Relaxed structures from a DFT study of TaN (P-6m2); WC-type structure, in compression along [0001]

They can include metastable forms, forms that only their symmetry keeps from distorting, and reference structures, such as a clean host or a free molecule. Many lattices were held, and may come from another functional.

The crystal (TaN), relaxed in r2SCAN with its compressive strain held at 0.8% and its other strains free:
{"group": "P-6m2", "cell": {"a": 2.94, "c": 2.862}, "sites": [["N", "1d", "1/3", "2/3", 0.5], ["Ta", "1a", 0, 0, 0]]}

The crystal (TaN), relaxed in r2SCAN with its compressive strain held at 2% and its other strains free:
{"group": "P-6m2", "cell": {"a": 2.946, "c": 2.827}, "sites": [["N", "1d", "1/3", "2/3", 0.5], ["Ta", "1a", 0, 0, 0]]}

The crystal (TaN), relaxed in r2SCAN with its compressive strain held at 4% and its other strains free:
{"group": "P-6m2", "cell": {"a": 2.958, "c": 2.769}, "sites": [["N", "1d", "1/3", "2/3", 0.5], ["Ta", "1a", 0, 0, 0]]}

The crystal (TaN), relaxed in r2SCAN with its compressive strain held at 6% and its other strains free:
{"group": "P-6m2", "cell": {"a": 2.97, "c": 2.712}, "sites": [["N", "1d", "1/3", "2/3", 0.5], ["Ta", "1a", 0, 0, 0]]}

The crystal (TaN), relaxed in r2SCAN with its compressive strain held at 8% and its other strains free:
{"group": "P-6m2", "cell": {"a": 2.983, "c": 2.654}, "sites": [["N", "1d", "1/3", "2/3", 0.5], ["Ta", "1a", 0, 0, 0]]}

The crystal (TaN), relaxed in r2SCAN with its compressive strain held at 10% and its other strains free:
{"group": "P-6m2", "cell": {"a": 2.997, "c": 2.596}, "sites": [["N", "1d", "1/3", "2/3", 0.5], ["Ta", "1a", 0, 0, 0]]}

The crystal (TaN), relaxed in r2SCAN with its compressive strain held at 12% and its other strains free:
{"group": "P-6m2", "cell": {"a": 3.012, "c": 2.538}, "sites": [["N", "1d", "1/3", "2/3", 0.5], ["Ta", "1a", 0, 0, 0]]}

The crystal (TaN), relaxed in r2SCAN with its compressive strain held at 14% and its other strains free:
{"group": "P-6m2", "cell": {"a": 3.029, "c": 2.481}, "sites": [["N", "1d", "1/3", "2/3", 0.5], ["Ta", "1a", 0, 0, 0]]}

The crystal (TaN), relaxed in r2SCAN with its compressive strain held at 16% and its other strains free:
{"group": "P-6m2", "cell": {"a": 3.046, "c": 2.423}, "sites": [["N", "1d", "1/3", "2/3", 0.5], ["Ta", "1a", 0, 0, 0]]}

The crystal (TaN), relaxed in r2SCAN with its compressive strain held at 18% and its other strains free:
{"group": "P-6m2", "cell": {"a": 3.069, "c": 2.365}, "sites": [["N", "1d", "1/3", "2/3", 0.5], ["Ta", "1a", 0, 0, 0]]}

The crystal (TaN), relaxed in r2SCAN with its compressive strain held at 20% and its other strains free:
{"group": "P-6m2", "cell": {"a": 3.09, "c": 2.308}, "sites": [["N", "1d", "1/3", "2/3", 0.5], ["Ta", "1a", 0, 0, 0]]}

The crystal (TaN), relaxed in r2SCAN with its compressive strain held at 22% and its other strains free:
{"group": "P-6m2", "cell": {"a": 3.119, "c": 2.25}, "sites": [["N", "1d", "1/3", "2/3", 0.5], ["Ta", "1a", 0, 0, 0]]}

The crystal (TaN), relaxed in r2SCAN with its compressive strain held at 24% and its other strains free:
{"group": "P-6m2", "cell": {"a": 3.151, "c": 2.192}, "sites": [["N", "1d", "1/3", "2/3", 0.5], ["Ta", "1a", 0, 0, 0]]}

The crystal (TaN), relaxed in r2SCAN with its compressive strain held at 26% and its other strains free:
{"group": "P-6m2", "cell": {"a": 3.259, "c": 2.135}, "sites": [["N", "1d", "1/3", "2/3", 0.5], ["Ta", "1a", 0, 0, 0]]}

The crystal (TaN), relaxed in r2SCAN with its compressive strain held at 25% and its other strains free:
{"group": "P-6m2", "cell": {"a": 3.188, "c": 2.163}, "sites": [["N", "1d", "1/3", "2/3", 0.5], ["Ta", "1a", 0, 0, 0]]}

The crystal (TaN), relaxed in r2SCAN with its compressive strain held at 25.5% and its other strains free:
{"group": "P-6m2", "cell": {"a": 3.214, "c": 2.149}, "sites": [["N", "1d", "1/3", "2/3", 0.5], ["Ta", "1a", 0, 0, 0]]}

The crystal (TaN), relaxed in PBEsol with its compressive strain held at 0.8% and its other strains free:
{"group": "P-6m2", "cell": {"a": 2.929, "c": 2.849}, "sites": [["N", "1d", "1/3", "2/3", 0.5], ["Ta", "1a", 0, 0, 0]]}

The crystal (TaN), relaxed in PBEsol with its compressive strain held at 2% and its other strains free:
{"group": "P-6m2", "cell": {"a": 2.936, "c": 2.815}, "sites": [["N", "1d", "1/3", "2/3", 0.5], ["Ta", "1a", 0, 0, 0]]}

The crystal (TaN), relaxed in PBEsol with its compressive strain held at 4% and its other strains free:
{"group": "P-6m2", "cell": {"a": 2.948, "c": 2.757}, "sites": [["N", "1d", "1/3", "2/3", 0.5], ["Ta", "1a", 0, 0, 0]]}

The crystal (TaN), relaxed in PBEsol with its compressive strain held at 6% and its other strains free:
{"group": "P-6m2", "cell": {"a": 2.961, "c": 2.7}, "sites": [["N", "1d", "1/3", "2/3", 0.5], ["Ta", "1a", 0, 0, 0]]}

The crystal (TaN), relaxed in PBEsol with its compressive strain held at 8% and its other strains free:
{"group": "P-6m2", "cell": {"a": 2.974, "c": 2.642}, "sites": [["N", "1d", "1/3", "2/3", 0.5], ["Ta", "1a", 0, 0, 0]]}

The crystal (TaN), relaxed in PBEsol with its compressive strain held at 10% and its other strains free:
{"group": "P-6m2", "cell": {"a": 2.988, "c": 2.585}, "sites": [["N", "1d", "1/3", "2/3", 0.5], ["Ta", "1a", 0, 0, 0]]}

The crystal (TaN), relaxed in PBEsol with its compressive strain held at 12% and its other strains free:
{"group": "P-6m2", "cell": {"a": 3.004, "c": 2.527}, "sites": [["N", "1d", "1/3", "2/3", 0.5], ["Ta", "1a", 0, 0, 0]]}

The crystal (TaN), relaxed in PBEsol with its compressive strain held at 14% and its other strains free:
{"group": "P-6m2", "cell": {"a": 3.022, "c": 2.47}, "sites": [["N", "1d", "1/3", "2/3", 0.5], ["Ta", "1a", 0, 0, 0]]}

The crystal (TaN), relaxed in PBEsol with its compressive strain held at 16% and its other strains free:
{"group": "P-6m2", "cell": {"a": 3.04, "c": 2.412}, "sites": [["N", "1d", "1/3", "2/3", 0.5], ["Ta", "1a", 0, 0, 0]]}

The crystal (TaN), relaxed in PBEsol with its compressive strain held at 18% and its other strains free:
{"group": "P-6m2", "cell": {"a": 3.064, "c": 2.355}, "sites": [["N", "1d", "1/3", "2/3", 0.5], ["Ta", "1a", 0, 0, 0]]}

The crystal (TaN), relaxed in PBEsol with its compressive strain held at 20% and its other strains free:
{"group": "P-6m2", "cell": {"a": 3.087, "c": 2.298}, "sites": [["N", "1d", "1/3", "2/3", 0.5], ["Ta", "1a", 0, 0, 0]]}

The crystal (TaN), relaxed in PBEsol with its compressive strain held at 22% and its other strains free:
{"group": "P-6m2", "cell": {"a": 3.114, "c": 2.24}, "sites": [["N", "1d", "1/3", "2/3", 0.5], ["Ta", "1a", 0, 0, 0]]}

The crystal (TaN), relaxed in PBEsol with its compressive strain held at 24% and its other strains free:
{"group": "P-6m2", "cell": {"a": 3.157, "c": 2.183}, "sites": [["N", "1d", "1/3", "2/3", 0.5], ["Ta", "1a", 0, 0, 0]]}

The crystal (TaN), relaxed in PBEsol with its compressive strain held at 26% and its other strains free:
{"group": "P-6m2", "cell": {"a": 3.319, "c": 2.125}, "sites": [["N", "1d", "1/3", "2/3", 0.5], ["Ta", "1a", 0, 0, 0]]}

The crystal (TaN), relaxed in PBEsol with its compressive strain held at 25.5% and its other strains free:
{"group": "P-6m2", "cell": {"a": 3.216, "c": 2.14}, "sites": [["N", "1d", "1/3", "2/3", 0.5], ["Ta", "1a", 0, 0, 0]]}

The crystal (TaN), relaxed in PBEsol with its compressive strain held at 25% and its other strains free:
{"group": "P-6m2", "cell": {"a": 3.196, "c": 2.154}, "sites": [["N", "1d", "1/3", "2/3", 0.5], ["Ta", "1a", 0, 0, 0]]}

The crystal (TaN), relaxed in RPBE with its compressive strain held at 0.8% and its other strains free:
{"group": "P-6m2", "cell": {"a": 2.968, "c": 2.889}, "sites": [["N", "1d", "1/3", "2/3", 0.5], ["Ta", "1a", 0, 0, 0]]}

The crystal (TaN), relaxed in RPBE with its compressive strain held at 2% and its other strains free:
{"group": "P-6m2", "cell": {"a": 2.974, "c": 2.855}, "sites": [["N", "1d", "1/3", "2/3", 0.5], ["Ta", "1a", 0, 0, 0]]}

The crystal (TaN), relaxed in RPBE with its compressive strain held at 4% and its other strains free:
{"group": "P-6m2", "cell": {"a": 2.986, "c": 2.796}, "sites": [["N", "1d", "1/3", "2/3", 0.5], ["Ta", "1a", 0, 0, 0]]}

The crystal (TaN), relaxed in RPBE with its compressive strain held at 6% and its other strains free:
{"group": "P-6m2", "cell": {"a": 2.998, "c": 2.738}, "sites": [["N", "1d", "1/3", "2/3", 0.5], ["Ta", "1a", 0, 0, 0]]}

The crystal (TaN), relaxed in RPBE with its compressive strain held at 8% and its other strains free:
{"group": "P-6m2", "cell": {"a": 3.011, "c": 2.68}, "sites": [["N", "1d", "1/3", "2/3", 0.5], ["Ta", "1a", 0, 0, 0]]}

The crystal (TaN), relaxed in RPBE with its compressive strain held at 10% and its other strains free:
{"group": "P-6m2", "cell": {"a": 3.025, "c": 2.621}, "sites": [["N", "1d", "1/3", "2/3", 0.5], ["Ta", "1a", 0, 0, 0]]}

The crystal (TaN), relaxed in RPBE with its compressive strain held at 12% and its other strains free:
{"group": "P-6m2", "cell": {"a": 3.04, "c": 2.563}, "sites": [["N", "1d", "1/3", "2/3", 0.5], ["Ta", "1a", 0, 0, 0]]}

The crystal (TaN), relaxed in RPBE with its compressive strain held at 14% and its other strains free:
{"group": "P-6m2", "cell": {"a": 3.058, "c": 2.505}, "sites": [["N", "1d", "1/3", "2/3", 0.5], ["Ta", "1a", 0, 0, 0]]}

The crystal (TaN), relaxed in RPBE with its compressive strain held at 16% and its other strains free:
{"group": "P-6m2", "cell": {"a": 3.076, "c": 2.447}, "sites": [["N", "1d", "1/3", "2/3", 0.5], ["Ta", "1a", 0, 0, 0]]}

The crystal (TaN), relaxed in RPBE with its compressive strain held at 18% and its other strains free:
{"group": "P-6m2", "cell": {"a": 3.1, "c": 2.388}, "sites": [["N", "1d", "1/3", "2/3", 0.5], ["Ta", "1a", 0, 0, 0]]}

The crystal (TaN), relaxed in RPBE with its compressive strain held at 20% and its other strains free:
{"group": "P-6m2", "cell": {"a": 3.122, "c": 2.33}, "sites": [["N", "1d", "1/3", "2/3", 0.5], ["Ta", "1a", 0, 0, 0]]}

The crystal (TaN), relaxed in RPBE with its compressive strain held at 22% and its other strains free:
{"group": "P-6m2", "cell": {"a": 3.152, "c": 2.272}, "sites": [["N", "1d", "1/3", "2/3", 0.5], ["Ta", "1a", 0, 0, 0]]}

The crystal (TaN), relaxed in RPBE with its compressive strain held at 24% and its other strains free:
{"group": "P-6m2", "cell": {"a": 3.185, "c": 2.214}, "sites": [["N", "1d", "1/3", "2/3", 0.5], ["Ta", "1a", 0, 0, 0]]}

The crystal (TaN), relaxed in RPBE with its compressive strain held at 26% and its other strains free:
{"group": "P-6m2", "cell": {"a": 3.392, "c": 2.155}, "sites": [["N", "1d", "1/3", "2/3", 0.5], ["Ta", "1a", 0, 0, 0]]}

The crystal (TaN), relaxed in RPBE with its compressive strain held at 25.5% and its other strains free:
{"group": "P-6m2", "cell": {"a": 3.256, "c": 2.17}, "sites": [["N", "1d", "1/3", "2/3", 0.5], ["Ta", "1a", 0, 0, 0]]}

The crystal (TaN), relaxed in RPBE with its compressive strain held at 25% and its other strains free:
{"group": "P-6m2", "cell": {"a": 3.23, "c": 2.185}, "sites": [["N", "1d", "1/3", "2/3", 0.5], ["Ta", "1a", 0, 0, 0]]}

The crystal (TaN), relaxed in RPBE with its compressive strain held at 24.65% and its other strains free:
{"group": "P-6m2", "cell": {"a": 3.216, "c": 2.195}, "sites": [["N", "1d", "1/3", "2/3", 0.5], ["Ta", "1a", 0, 0, 0]]}
